Relaxed surfaces of TaNb5Se8 (Pm)

Miller indices refer to the conventional cell with roughly a = 10.0 Å, b = 3.5 Å, c = 10.0 Å, beta = 120.0°. A slab's termination, or an adsorbate's site, needn't be the most stable one. Unless it was free, the lattice is the bulk crystal's, which may come from another functional.

A (10-1) slab (10 Nb, 16 Se and 2 Ta atoms), relaxed in r2SCAN with the first 11 atoms held:
28
Lattice="3.4663 0 0 0 10.1236 0 0 0 30.8974" pbc="T T F"
Nb 1.733 7.101 11.713
Nb 0 1.386 12.632
Nb 1.733 3.656 12.872
Ta 0 8.067 13.798
Se 1.733 6.182 14.164
Se 1.733 10.107 14.219
Se 0 3.005 14.678
Nb 0 0.652 16.22
Se 0 8.195 16.583
Se 1.733 1.89 17.687
Nb 1.733 9.435 18.06
Nb 0 5.623 7.562
Se 0 3.14 7.694
Se 1.733 7.004 8.859
Nb 1.733 4.365 9.225
Se 1.733 2.037 10.825
Se 0 5.05 11.287
Se 0 9.001 11.376
Se 1.733 7.167 19.716
Se 0 4.053 19.987
Se 0 0.058 20.077
Nb 1.733 2.134 20.409
Nb 0 6.449 21.527
Nb 1.733 8.855 21.669
Ta 0 3.218 22.382
Se 1.733 1.382 22.97
Se 1.733 5.055 23.169
Se 0 8.159 23.453

A (10-1) slab (10 Nb, 16 Se and 2 Ta atoms), relaxed in r2SCAN with the first 11 atoms held:
28
Lattice="3.4663 0 0 0 10.1236 0 0 0 30.9028" pbc="T T F"
Nb 0 0.652 12.842
Se 0 8.195 13.205
Se 1.733 1.89 14.31
Nb 1.733 9.435 14.683
Se 1.733 7.081 16.22
Se 0 10.093 16.687
Se 0 3.927 16.776
Nb 1.733 2.021 17.105
Nb 0 6.43 18.024
Nb 1.733 8.7 18.264
Ta 0 2.988 19.19
Se 1.733 1.938 7.457
Se 0 5.006 7.762
Se 0 8.756 7.976
Nb 1.733 6.884 8.502
Nb 0 1.229 9.238
Nb 1.733 3.646 9.382
Ta 0 7.959 10.481
Se 1.733 10.019 10.832
Se 1.733 6.069 10.936
Se 0 2.919 11.194
Se 1.733 1.109 19.565
Se 1.733 5.026 19.623
Se 0 8.047 20.074
Nb 0 5.719 21.691
Se 0 3.083 22.024
Se 1.733 6.937 23.225
Nb 1.733 4.452 23.34

A (100) slab (10 Nb, 16 Se and 2 Ta atoms), relaxed in r2SCAN with the first 11 atoms held:
28
Lattice="3.4663 0 0 0 10.1168 0 0 0 30.9057" pbc="T T F"
Nb 0 7.128 11.724
Nb 1.733 1.389 12.662
Ta 0 3.678 12.864
Nb 1.733 8.055 13.804
Se 0 6.156 14.142
Se 0 0.004 14.232
Se 1.733 3.056 14.68
Nb 1.733 0.676 16.226
Se 1.733 8.214 16.61
Se 0 1.917 17.691
Nb 0 9.453 18.074
Nb 1.733 5.625 7.563
Se 1.733 3.14 7.694
Se 0 7.002 8.864
Nb 0 4.364 9.223
Se 0 2.057 10.843
Se 1.733 5.061 11.294
Se 1.733 9.013 11.373
Se 0 7.201 19.727
Se 1.733 4.088 20.001
Se 1.733 0.1 20.086
Nb 0 2.19 20.427
Nb 1.733 6.469 21.544
Ta 0 8.899 21.652
Nb 1.733 3.229 22.409
Se 0 1.362 22.939
Se 0 5.116 23.164
Se 1.733 8.244 23.437

A (001) slab (10 Nb, 16 Se and 2 Ta atoms), relaxed in r2SCAN with the first 11 atoms held:
28
Lattice="3.4663 0 0 0 10.1345 0 0 0 30.9063" pbc="T T F"
Ta 0 5.726 12.815
Se 0 3.167 13.212
Se 1.733 6.987 14.262
Nb 1.733 4.406 14.696
Se 1.733 2.053 16.21
Se 0 5.073 16.681
Se 0 9.025 16.754
Nb 1.733 7.135 17.096
Nb 0 1.404 18.018
Nb 1.733 3.669 18.255
Nb 0 8.066 19.181
Se 1.733 7.01 7.456
Se 0 10.084 7.767
Se 0 3.696 7.975
Nb 1.733 1.835 8.508
Nb 0 6.311 9.239
Nb 1.733 8.721 9.383
Nb 0 2.887 10.495
Se 1.733 4.981 10.831
Se 1.733 0.986 10.917
Se 0 7.988 11.203
Se 1.733 6.181 19.527
Se 1.733 0.003 19.607
Se 0 3.014 20.07
Ta 0 0.693 21.64
Se 0 8.204 22.029
Se 1.733 1.953 23.129
Nb 1.733 9.591 23.327

A (20-1) slab (15 Nb, 24 Se and 3 Ta atoms), relaxed in r2SCAN with the first 26 atoms held:
42
Lattice="3.4663 0 0 0 17.5205 0 0 0 32.6608" pbc="T T F"
Ta 0 0.936 12.071
Se 1.733 11.749 12.517
Nb 0 4.492 12.812
Se 1.733 17.008 13.331
Se 1.733 6.299 13.462
Nb 1.733 14.174 13.477
Se 0 2.44 14.418
Nb 0 12.088 14.405
Se 0 9.297 14.578
Nb 1.733 4.253 15.076
Se 0 14.514 15.366
Nb 1.733 7.812 15.816
Se 0 5.827 16.482
Se 1.733 11.668 16.481
Ta 0 9.692 17.138
Se 1.733 2.985 17.584
Nb 0 13.249 17.879
Se 1.733 8.243 18.398
Nb 1.733 5.41 18.544
Se 1.733 15.056 18.53
Nb 0 3.324 19.473
Se 0 11.196 19.485
Se 0 0.532 19.646
Nb 1.733 13.01 20.144
Se 0 5.75 20.434
Nb 1.733 16.568 20.884
Se 1.733 2.906 7.32
Nb 1.733 5.139 8.419
Nb 0 3.23 9.248
Se 0 0.347 9.503
Se 0 5.713 10.225
Nb 1.733 16.489 10.878
Se 0 14.526 11.301
Se 1.733 2.875 11.398
Se 1.733 2.951 21.56
Se 0 14.449 21.635
Ta 0 1.006 22.186
Nb 0 4.598 23.004
Se 1.733 17.07 23.412
Se 1.733 6.421 23.709
Se 0 2.486 24.615
Nb 1.733 4.335 25.065
